Relaxed structures from a DFT study of these cases:
- a regular As-As bond with added 2 H near the interface of Al2O3 on As-terminated In0.5Ga0.5As(001)
- a regular As-As bond near the interface of Al2O3 on As-terminated In0.5Ga0.5As(001)

They can include metastable forms and reference structures, such as a clean host or a free molecule. Learned potentials proposed many of the starting structures, and made any amorphous part.

A periodic cell (Al58As56Ga24H6In24O81, charge +2), relaxed in r2SCAN:
249
Lattice="11.849 0 0 0 11.7451 0 -0.5169 -0.4714 31.2563" pbc="T T T"
As 0.923 0.701 0.248
As 4.136 4.708 0.218
As 7.961 2.063 0.258
As 8.141 7.738 0.262
As 10.646 4.833 0.41
H 5.24 5.735 0.416
As 0.668 6.495 0.494
As 9.62 9.701 0.642
As 3.513 9.402 0.683
In 5.861 8.75 1.528
In 11.806 2.75 1.566
Ga 8.536 0.005 1.745
In 5.729 2.939 1.663
Ga 2.647 11.501 1.675
Ga 2.607 5.703 1.894
Ga 9.016 5.937 1.875
In 11.709 8.611 1.878
As 4.121 1.323 3.024
As 10.083 1.398 3.11
As 7.385 4.421 3.094
As 4.159 7.23 3.127
As 7.273 10.184 3.222
As 1.416 4.111 3.298
As 1.385 10.137 3.324
As 10.151 7.295 3.513
Ga 8.687 2.846 4.573
In 5.661 11.669 4.64
Ga 2.855 2.736 4.676
In 5.727 5.75 4.651
Ga 2.811 8.645 4.68
In 11.582 11.641 4.67
In 11.726 5.649 4.77
Ga 8.673 8.761 4.765
As 1.434 1.302 6.117
As 7.328 1.37 6.067
As 4.182 4.237 6.13
As 10.027 4.236 6.148
As 7.296 7.233 6.136
As 4.128 10.162 6.136
As 1.462 7.186 6.161
As 10.047 10.193 6.201
Ga 8.673 -0.077 7.589
In 5.777 2.795 7.619
In 11.685 2.784 7.578
Ga 2.811 5.71 7.589
Ga 8.68 5.755 7.589
In 5.731 8.705 7.616
In 11.679 8.668 7.6
Ga 2.765 11.6 7.619
As 10.073 1.335 9.045
As 1.422 4.272 9.041
As 4.158 7.181 9.043
As 4.15 1.333 9.073
As 7.338 4.297 9.079
As 10.05 7.212 9.06
As 1.417 10.133 9.088
As 7.335 10.184 9.056
In 11.652 -0.134 10.532
Ga 2.789 2.826 10.514
Ga 8.736 2.816 10.489
In 11.64 5.708 10.507
Ga 2.797 8.627 10.501
Ga 8.689 8.709 10.522
In 5.756 -0.127 10.559
In 5.714 5.738 10.562
As 1.413 7.163 11.944
As 1.394 1.391 11.956
As 7.37 1.395 11.969
As 10.086 4.213 11.998
As 7.319 7.225 11.986
As 4.191 10.063 11.96
As 10.055 10.165 12.013
As 4.137 4.253 12.05
Ga 2.806 -0.134 13.269
Ga 8.673 5.696 13.369
In -0.167 8.638 13.394
Ga 8.726 -0.027 13.452
In -0.158 2.798 13.549
In 5.81 2.819 13.509
Ga 2.707 5.71 13.473
In 5.768 8.658 13.554
As 1.404 10.247 14.717
As 4.198 1.199 14.771
As 10.08 7.088 14.775
As 4.037 7.178 14.938
As 7.435 10.232 14.899
As 7.336 4.38 14.99
As 10.093 1.372 15.076
As 1.389 4.267 15.083
Ga 8.948 8.745 16.178
Ga 2.761 8.873 16.216
Ga 2.892 2.634 16.275
In -0.209 11.436 16.445
In 5.664 11.486 16.406
Ga 8.679 2.922 16.476
In 5.549 5.7 16.483
In 11.517 5.737 16.503
As 7.173 7.574 17.464
As 0.746 7.945 17.464
As 1.79 0.884 17.687
As 4.585 3.568 17.725
H 8.181 6.465 17.747
H 8.443 0.34 17.772
As 7.316 1.357 17.796
H 3.005 11.298 17.786
As 10.666 9.452 17.879
As 4.116 9.994 17.918
As 9.988 4.466 18.266
H 1.129 7.741 18.914
Al 3.018 3.982 19.42
O 9.619 -0.249 19.746
O 1.405 4.675 19.756
Al -0.16 3.756 19.89
O 6.842 5.915 19.864
Al 6.918 7.862 19.913
O 0 1.965 19.985
Al 8.606 5.724 19.976
Al 1.578 1.085 20.11
O 6.901 9.647 20.097
Al 7.45 1.756 20.242
O 4.525 0.357 20.309
O 8.759 7.497 20.428
Al 10.394 1.055 20.512
O 9.127 2.338 20.537
O 2.768 2.471 20.489
Al 8.33 10.663 20.497
O 3.81 5.174 20.564
O 6.059 2.788 20.732
Al 5.64 10.852 20.68
Al 4.467 1.958 20.808
Al 5.445 5.783 20.912
O 7.141 0.163 20.986
Al 2.119 5.849 21.05
O 5.427 7.561 21.065
O 1.184 -0.133 21.263
O 2.623 7.526 21.412
O 11.141 3.878 21.608
O 8.72 4.968 21.606
O 0.373 6.402 21.605
Al 9.845 8.243 21.682
O -0.308 8.909 21.845
O 9.106 9.865 21.875
Al 9.325 3.339 22.03
Al 4.118 8.345 22.025
O 4.741 10.056 22.04
O 10.523 0.745 22.284
O 6.212 5.149 22.427
Al 1.075 7.864 22.397
Al 0.663 10.412 22.372
O 4.348 2.687 22.507
Al 6.148 3.347 22.479
O 1.974 4.792 22.526
O 7.773 2.568 22.643
Al 0.165 5.014 22.65
Al 2.715 3.283 22.924
Al 7.915 5.91 22.935
O 9.301 7.155 23.006
O 1.948 9.404 23.032
Al 9.733 10.839 23.219
Al 11.406 1.858 23.362
O 1.243 2.438 23.359
Al 4.791 10.985 23.61
O 5.882 0.765 23.727
O 10.088 3.01 23.688
O 4.102 7.721 23.723
O 11.413 10.724 23.816
O 8.475 0.026 24.006
Al 7.473 1.481 24.011
O 1.222 7.314 24.101
O 3.534 0.518 24.155
O 7.092 7.085 24.22
O 6.088 3.159 24.32
O 11.439 5.175 24.341
O 8.296 4.858 24.397
O 6.14 10.034 24.394
Al 4.641 1.931 24.479
O 9.064 9.444 24.528
Al 8.814 7.721 24.634
Al 2.581 8.572 24.579
O 3.235 3.309 24.689
Al 5.399 7.193 24.791
Al 9.945 4.305 24.922
O 3.77 9.965 24.868
O -0.056 1.381 25.036
Al 7.729 10.457 24.979
Al 6.67 4.618 25.132
Al 1.492 2.359 25.277
O 5.12 5.492 25.296
Al 0.803 6.105 25.339
Al -0.145 -0.316 25.408
Al 3.018 -0.312 25.703
O 7.896 1.657 25.807
Al 3.616 4.632 25.866
O 1.351 10.721 25.943
O 2.458 5.887 25.955
O 9.574 6.957 25.965
Al 5.332 9.848 26.014
O 2.455 1.283 26.323
O 4.949 1.945 26.29
O 0.96 3.654 26.29
O 5.339 8.09 26.328
O 2.241 8.422 26.341
O 10.306 0.01 26.492
O 9.852 3.449 26.46
Al 9.533 1.652 26.602
O 7.125 10.254 26.614
Al 6.565 2.306 26.788
O 6.813 4.071 26.773
O 0.291 6.703 26.935
O 4.413 11.092 26.91
Al 10.573 7.545 27.263
O 11.15 9.238 27.278
Al 1.14 9.536 27.36
O 3.523 3.839 27.483
Al 2.146 6.963 27.497
Al 3.505 2.019 27.571
Al 1.099 3.634 28.022
Al 10.632 10.809 28.008
Al 5.215 7.6 28.057
Al 9.694 3.689 28.313
O 3.843 6.504 28.253
Al 7.704 9.998 28.276
O 9.387 1.91 28.376
O 6.909 1.998 28.45
Al 6.76 4.827 28.368
O 6.597 6.564 28.439
O 8.424 8.442 28.364
O 0.475 11.114 28.391
O 1.862 2.114 28.659
O 11.349 4.088 28.714
O 1.687 5.279 28.719
O 1.776 8.423 28.685
O 9.061 11.093 28.749
Al 4.759 11.196 28.676
O 8.468 4.893 28.775
O 4.709 9.129 28.81
O 4.461 1.315 28.929
O 10.339 6.743 28.851
Al 3.624 4.877 29.001
O 6.555 11.146 29.037
Al 8.444 6.839 29.097
Al 8.014 0.785 29.223
O 5.433 4.078 29.244
O 2.984 11.011 29.224
Al -0.082 5.727 29.343
Al 1.561 0.435 29.374
Al 3.066 9.245 29.601
Al 5.679 2.335 29.719
H 9.52 9.429 30.468

A periodic cell (Al58As56Ga24H6In24O81, charge +2), relaxed in r2SCAN:
249
Lattice="11.849 0 0 0 11.7451 0 -0.5169 -0.4714 31.2563" pbc="T T T"
As 0.896 0.723 0.229
As 4.133 4.713 0.239
As 7.961 2.073 0.286
As 8.099 7.743 0.268
As 10.63 4.832 0.42
H 5.246 5.728 0.447
As 0.656 6.496 0.533
As 3.445 9.342 0.656
As 9.583 9.699 0.657
In 11.784 2.748 1.568
In 5.773 8.722 1.565
Ga 2.621 11.461 1.608
In 5.704 2.926 1.703
Ga 8.51 -0.001 1.769
Ga 2.607 5.713 1.928
Ga 8.982 5.937 1.865
In 11.668 8.609 1.898
As 4.074 1.298 3.011
As 10.068 1.386 3.122
As 7.365 4.414 3.114
As 4.164 7.195 3.194
As 7.229 10.171 3.22
As 1.394 4.106 3.304
As 1.369 10.132 3.308
As 10.108 7.283 3.52
Ga 8.665 2.833 4.569
In 5.624 11.664 4.632
Ga 2.825 2.717 4.67
In 5.692 5.712 4.684
Ga 2.777 8.642 4.669
In 11.562 11.615 4.665
In 11.692 5.638 4.766
Ga 8.624 8.748 4.763
As 1.395 1.29 6.119
As 7.29 1.366 6.067
As 4.084 10.164 6.134
As 4.141 4.203 6.154
As 9.99 4.233 6.153
As 1.421 7.187 6.155
As 7.259 7.222 6.153
As 10.007 10.181 6.196
Ga 8.632 -0.085 7.57
In 5.737 2.777 7.626
In 11.644 2.772 7.562
Ga 2.764 5.703 7.567
Ga 8.642 5.752 7.583
In 5.675 8.702 7.596
In 11.63 8.655 7.592
Ga 2.723 11.593 7.614
As 10.024 1.334 9.036
As 1.374 4.271 9.027
As 4.101 7.18 9.032
As 7.275 10.185 9.04
As 4.104 1.324 9.085
As 7.297 4.294 9.087
As 10.001 7.21 9.071
As 1.365 10.126 9.087
In 5.713 -0.126 10.549
In 11.598 -0.135 10.51
Ga 2.742 2.837 10.488
Ga 8.695 2.814 10.478
In 11.589 5.691 10.489
In 5.671 5.757 10.535
Ga 2.735 8.613 10.485
Ga 8.612 8.711 10.491
As 1.34 1.406 11.93
As 1.346 7.148 11.947
As 4.136 10.057 11.94
As 7.33 1.398 11.977
As 10.034 4.212 12.009
As 4.081 4.289 12.033
As 7.258 7.238 11.999
As 9.961 10.18 11.978
Ga 2.741 -0.14 13.199
In 11.531 8.596 13.312
Ga 8.612 5.697 13.358
Ga 8.678 -0.026 13.458
In -0.205 2.798 13.535
In 5.78 2.884 13.454
Ga 2.657 5.719 13.472
In 5.7 8.682 13.546
As 1.221 10.27 14.572
As 4.149 1.242 14.673
As 9.991 7.082 14.805
As 7.39 10.229 14.93
As 7.287 4.405 15.017
As 3.965 7.211 14.962
As 10.05 1.392 15.099
As 1.364 4.234 15.095
Ga 2.489 8.859 16.042
Ga 2.884 2.593 16.246
In 5.762 0.012 16.321
Ga 8.855 8.691 16.258
In 11.569 11.406 16.402
Ga 8.666 2.963 16.486
In 5.497 5.716 16.505
In 11.489 5.715 16.459
H 5.882 8.893 17.136
As 6.845 7.784 17.492
As 0.65 7.941 17.453
As 3.577 10.608 17.458
As 1.903 0.648 17.663
As 4.579 3.543 17.69
H 8.468 0.374 17.798
As 7.364 1.41 17.889
As 10.601 9.456 17.897
As 9.992 4.511 18.278
H 1.152 7.78 18.872
H 3.606 10.113 18.891
Al 3.06 3.976 19.41
O 9.688 -0.213 19.743
O 1.452 4.674 19.756
O 6.908 5.936 19.847
O 0.064 1.976 19.908
Al -0.124 3.773 19.883
Al 6.959 7.888 19.932
Al 8.66 5.738 20.007
Al 1.616 1.05 20.065
O 6.949 9.689 20.137
O 4.648 0.328 20.333
Al 7.515 1.795 20.368
O 2.821 2.421 20.393
O 8.8 7.523 20.416
Al 10.468 1.084 20.515
O 9.204 2.372 20.546
O 3.859 5.18 20.539
Al 8.418 10.684 20.498
O 6.073 2.8 20.738
Al 4.496 1.939 20.804
Al 5.779 10.897 20.841
Al 5.496 5.793 20.886
Al 2.171 5.852 21.045
O 7.265 0.184 21.084
O 5.47 7.574 21.07
O 1.211 -0.133 21.251
O 2.679 7.533 21.41
O 11.202 3.871 21.614
O 8.773 4.988 21.632
O 0.425 6.405 21.599
Al 9.893 8.253 21.684
O -0.259 8.91 21.843
O 9.171 9.878 21.876
Al 9.379 3.359 22.048
Al 4.168 8.343 22.058
O 4.799 10.055 22.093
O 10.584 0.784 22.285
O 6.248 5.163 22.409
Al 1.125 7.871 22.394
Al 0.696 10.421 22.379
O 4.35 2.7 22.493
Al 6.153 3.366 22.482
O 2.028 4.804 22.525
O 7.793 2.569 22.602
Al 0.217 5.023 22.655
Al 2.755 3.313 22.992
Al 7.94 5.924 22.956
O 9.325 7.179 23.007
O 1.992 9.415 23.031
Al 9.757 10.838 23.247
Al 11.44 1.884 23.386
O 1.276 2.472 23.398
O 5.904 0.784 23.715
O 10.11 3.031 23.706
O 4.139 7.724 23.745
Al 4.813 10.995 23.661
O 11.443 10.735 23.82
O 8.507 0.052 24.011
Al 7.496 1.504 24.011
O 1.262 7.322 24.093
O 3.565 0.529 24.184
O 7.12 7.109 24.22
O 6.125 3.166 24.31
O -0.374 5.188 24.34
O 8.317 4.866 24.409
O 6.176 10.07 24.432
Al 4.673 1.938 24.512
O 9.089 9.47 24.532
Al 8.84 7.745 24.64
Al 2.611 8.583 24.595
O 3.29 3.327 24.723
Al 5.435 7.2 24.819
Al 9.976 4.332 24.947
O 3.8 9.971 24.891
Al 7.766 10.494 25.016
O -0.029 1.387 25.052
Al 6.703 4.61 25.16
Al 1.509 2.363 25.317
O 5.161 5.497 25.312
Al 0.833 6.129 25.344
Al -0.125 -0.311 25.425
Al 3.046 -0.305 25.734
O 7.913 1.668 25.814
Al 3.651 4.652 25.905
O 1.378 10.729 25.942
O 2.484 5.897 25.963
O 9.603 6.966 25.959
Al 5.372 9.859 26.052
O 2.486 1.293 26.347
O 4.982 1.959 26.309
O 0.981 3.667 26.311
O 5.372 8.1 26.347
O 2.26 8.429 26.345
O 10.315 0.019 26.496
O 9.873 3.463 26.476
Al 9.549 1.666 26.623
O 7.164 10.265 26.644
Al 6.593 2.302 26.828
O 6.837 4.067 26.797
O 0.308 6.726 26.923
O 4.451 11.112 26.923
Al 10.589 7.554 27.276
O 11.163 9.252 27.277
Al 1.156 9.546 27.365
O 3.547 3.855 27.511
Al 2.154 6.972 27.518
Al 3.523 2.035 27.607
Al 1.119 3.657 28.045
Al 10.65 10.821 28.021
Al 5.229 7.613 28.082
Al 9.715 3.698 28.346
O 3.86 6.514 28.262
Al 7.733 10.001 28.311
O 9.408 1.919 28.392
Al 6.779 4.84 28.39
O 6.614 6.576 28.444
O 8.459 8.443 28.366
O 0.496 11.131 28.376
O 6.934 2 28.484
O 1.884 2.134 28.672
O 11.37 4.097 28.737
O 1.696 5.308 28.731
O 1.787 8.44 28.684
Al 4.78 11.208 28.699
O 8.487 4.907 28.786
O 4.719 9.15 28.812
O 9.084 11.102 28.77
O 4.49 1.329 28.95
O 10.363 6.748 28.862
Al 3.645 4.894 29.035
Al 8.466 6.849 29.127
O 6.577 11.146 29.061
O 2.995 11.036 29.213
Al 8.034 0.787 29.265
O 5.456 4.091 29.266
Al 1.567 0.452 29.385
Al -0.075 5.73 29.397
Al 3.07 9.271 29.613
Al 5.702 2.349 29.758
H 9.503 9.43 30.489

A periodic cell (Al58As56Ga24H6In24O81, charge +1, net moment 1 μB), relaxed in r2SCAN:
249
Lattice="11.849 0 0 0 11.7451 0 -0.5169 -0.4714 31.2563" pbc="T T T"
As 0.921 0.719 0.228
As 4.137 4.704 0.218
As 7.955 2.063 0.258
As 8.119 7.737 0.263
As 10.649 4.827 0.412
H 5.249 5.723 0.417
As 0.673 6.494 0.515
As 3.468 9.339 0.639
As 9.605 9.694 0.644
In 11.805 2.745 1.565
In 5.795 8.715 1.557
Ga 2.648 11.455 1.604
In 5.724 2.926 1.691
Ga 8.526 -0.006 1.754
Ga 2.626 5.707 1.916
Ga 9.006 5.931 1.864
In 11.694 8.605 1.892
As 4.106 1.29 3.01
As 10.089 1.377 3.113
As 7.392 4.406 3.112
As 4.191 7.185 3.186
As 7.257 10.161 3.214
As 1.421 4.101 3.3
As 1.4 10.124 3.308
As 10.141 7.275 3.516
Ga 8.695 2.821 4.573
In 5.659 11.655 4.636
Ga 2.856 2.711 4.67
In 5.723 5.708 4.687
Ga 2.815 8.632 4.674
In 11.593 11.611 4.665
In 11.726 5.633 4.773
Ga 8.659 8.74 4.764
As 1.43 1.283 6.12
As 7.33 1.35 6.075
As 4.131 10.145 6.143
As 4.179 4.191 6.157
As 10.03 4.217 6.156
As 1.464 7.173 6.163
As 7.3 7.21 6.155
As 10.048 10.168 6.198
Ga 8.676 -0.101 7.586
In 5.775 2.762 7.635
In 11.687 2.765 7.583
Ga 2.809 5.69 7.586
Ga 8.685 5.738 7.593
In 11.678 8.647 7.604
In 5.731 8.688 7.62
Ga 2.764 11.581 7.615
As 10.073 1.313 9.049
As 4.155 7.161 9.05
As 4.147 1.3 9.09
As 1.424 4.256 9.051
As 7.34 4.276 9.09
As 10.055 7.192 9.076
As 1.417 10.117 9.093
As 7.341 10.163 9.067
In 11.649 -0.152 10.536
Ga 2.79 2.806 10.515
Ga 8.735 2.793 10.49
In 11.647 5.692 10.518
Ga 2.8 8.614 10.501
Ga 8.695 8.692 10.53
In 5.751 -0.157 10.565
In 5.717 5.723 10.562
As 1.396 1.368 11.964
As 7.368 1.367 11.977
As 10.088 4.189 12.005
As 1.413 7.163 11.956
As 7.316 7.216 11.998
As 4.191 10.039 11.982
As 10.059 10.149 12.031
As 4.136 4.241 12.056
Ga 2.802 -0.156 13.274
Ga 8.677 5.684 13.358
In -0.154 8.639 13.418
Ga 8.711 -0.06 13.464
In 5.809 2.801 13.502
Ga 2.721 5.719 13.467
In -0.158 2.777 13.551
In 5.776 8.646 13.581
As 4.184 1.194 14.775
As 10.085 7.071 14.779
As 1.426 10.234 14.766
As 7.348 4.358 14.984
As 4.047 7.153 14.975
As 7.439 10.214 14.955
As 10.085 1.347 15.074
As 1.397 4.274 15.061
Ga 2.887 2.663 16.242
Ga 8.954 8.669 16.234
Ga 2.782 8.852 16.264
In 5.638 -0.241 16.427
In -0.237 11.416 16.445
Ga 8.688 2.908 16.459
In 5.585 5.652 16.499
In 11.538 5.733 16.488
H 6.038 8.745 17.012
As 7 7.675 17.452
As 0.754 7.928 17.491
As 1.672 1.025 17.664
As 4.579 3.538 17.73
H 8.431 0.337 17.774
As 7.316 1.367 17.792
As 10.674 9.429 17.908
As 4.107 10.014 18.006
H 3.036 11.155 18.022
As 9.974 4.501 18.251
H 1.123 7.695 18.942
Al 3.012 3.987 19.411
O 9.62 -0.232 19.747
O 1.405 4.688 19.75
O 6.875 5.907 19.841
Al -0.171 3.782 19.882
Al 6.933 7.859 19.896
O -0.01 1.992 20.004
Al 8.631 5.72 19.991
Al 1.572 1.11 20.104
O 6.918 9.645 20.095
Al 7.45 1.765 20.228
O 4.512 0.374 20.322
O 8.774 7.501 20.407
Al 10.391 1.071 20.515
O 9.123 2.352 20.539
O 2.763 2.49 20.508
O 3.819 5.182 20.547
Al 8.329 10.677 20.493
Al 5.626 10.847 20.636
O 6.068 2.805 20.728
Al 4.471 1.979 20.801
Al 5.467 5.775 20.883
O 7.128 0.171 20.961
Al 2.13 5.861 21.039
O 5.448 7.551 21.052
O 1.176 -0.12 21.244
O 2.637 7.538 21.4
O 11.139 3.903 21.605
O 8.73 4.978 21.618
O 0.383 6.419 21.592
Al 9.849 8.259 21.667
O -0.304 8.921 21.832
O 9.111 9.879 21.869
Al 9.329 3.347 22.036
Al 4.142 8.343 22.007
O 4.751 10.056 22.023
O 10.521 0.762 22.286
O 6.222 5.158 22.412
Al 1.086 7.881 22.381
Al 0.662 10.428 22.36
O 4.359 2.704 22.503
Al 6.156 3.357 22.478
O 1.982 4.806 22.516
O 7.78 2.578 22.65
Al 0.173 5.033 22.642
Al 2.719 3.292 22.905
Al 7.916 5.922 22.937
O 9.299 7.174 22.994
O 1.947 9.422 23.021
Al 9.734 10.851 23.217
O 1.246 2.454 23.347
Al 11.412 1.872 23.36
Al 4.798 10.996 23.591
O 5.886 0.778 23.726
O 10.096 3.024 23.691
O 4.111 7.731 23.709
O 11.415 10.737 23.809
O 8.477 0.04 24.004
Al 7.474 1.494 24.016
O 3.538 0.532 24.139
O 1.232 7.326 24.081
O 7.095 7.098 24.214
O 6.092 3.173 24.317
O 11.443 5.194 24.331
O 8.299 4.872 24.398
O 6.145 10.045 24.381
Al 4.643 1.945 24.473
O 9.069 9.458 24.52
Al 8.819 7.735 24.628
Al 2.587 8.587 24.563
O 3.236 3.323 24.677
Al 5.402 7.202 24.784
Al 9.952 4.322 24.924
O 3.776 9.978 24.851
O -0.042 1.392 25.028
Al 7.731 10.468 24.973
Al 6.675 4.626 25.135
Al 1.501 2.375 25.268
O 5.124 5.501 25.288
Al 0.81 6.127 25.325
Al -0.141 -0.302 25.403
Al 3.025 -0.297 25.689
O 7.894 1.669 25.811
Al 3.617 4.644 25.859
O 2.462 5.901 25.944
O 1.358 10.736 25.927
O 9.579 6.97 25.957
Al 5.335 9.858 26.002
O 2.463 1.297 26.311
O 4.95 1.965 26.284
O 0.962 3.669 26.28
O 5.338 8.1 26.317
O 2.245 8.437 26.322
O 10.306 0.028 26.483
O 9.853 3.462 26.461
Al 9.529 1.667 26.607
O 7.129 10.255 26.605
Al 6.563 2.319 26.796
O 6.816 4.084 26.775
O 0.294 6.727 26.911
O 4.424 11.112 26.889
Al 10.577 7.556 27.261
O 11.15 9.253 27.265
Al 1.143 9.553 27.344
O 3.521 3.857 27.478
Al 2.142 6.981 27.489
Al 3.503 2.035 27.569
Al 1.101 3.654 28.013
Al 10.633 10.823 28
Al 5.211 7.616 28.051
O 3.841 6.519 28.244
Al 9.695 3.701 28.321
Al 7.708 10.005 28.27
O 9.387 1.923 28.378
Al 6.76 4.846 28.369
O 6.596 6.583 28.429
O 8.436 8.45 28.356
O 0.476 11.133 28.368
O 6.91 2.012 28.455
O 1.863 2.131 28.644
O 11.352 4.098 28.71
O 1.682 5.299 28.713
O 1.777 8.444 28.664
O 9.061 11.104 28.739
Al 4.76 11.21 28.659
O 8.469 4.909 28.774
O 10.349 6.751 28.849
O 4.707 9.153 28.786
O 4.466 1.331 28.92
Al 3.623 4.894 29.002
O 6.557 11.156 29.022
Al 8.45 6.854 29.11
Al 8.009 0.792 29.229
O 5.433 4.094 29.238
O 2.981 11.034 29.19
Al 1.557 0.452 29.363
Al -0.086 5.728 29.375
Al 3.063 9.271 29.591
Al 5.677 2.351 29.728
H 9.52 9.424 30.474
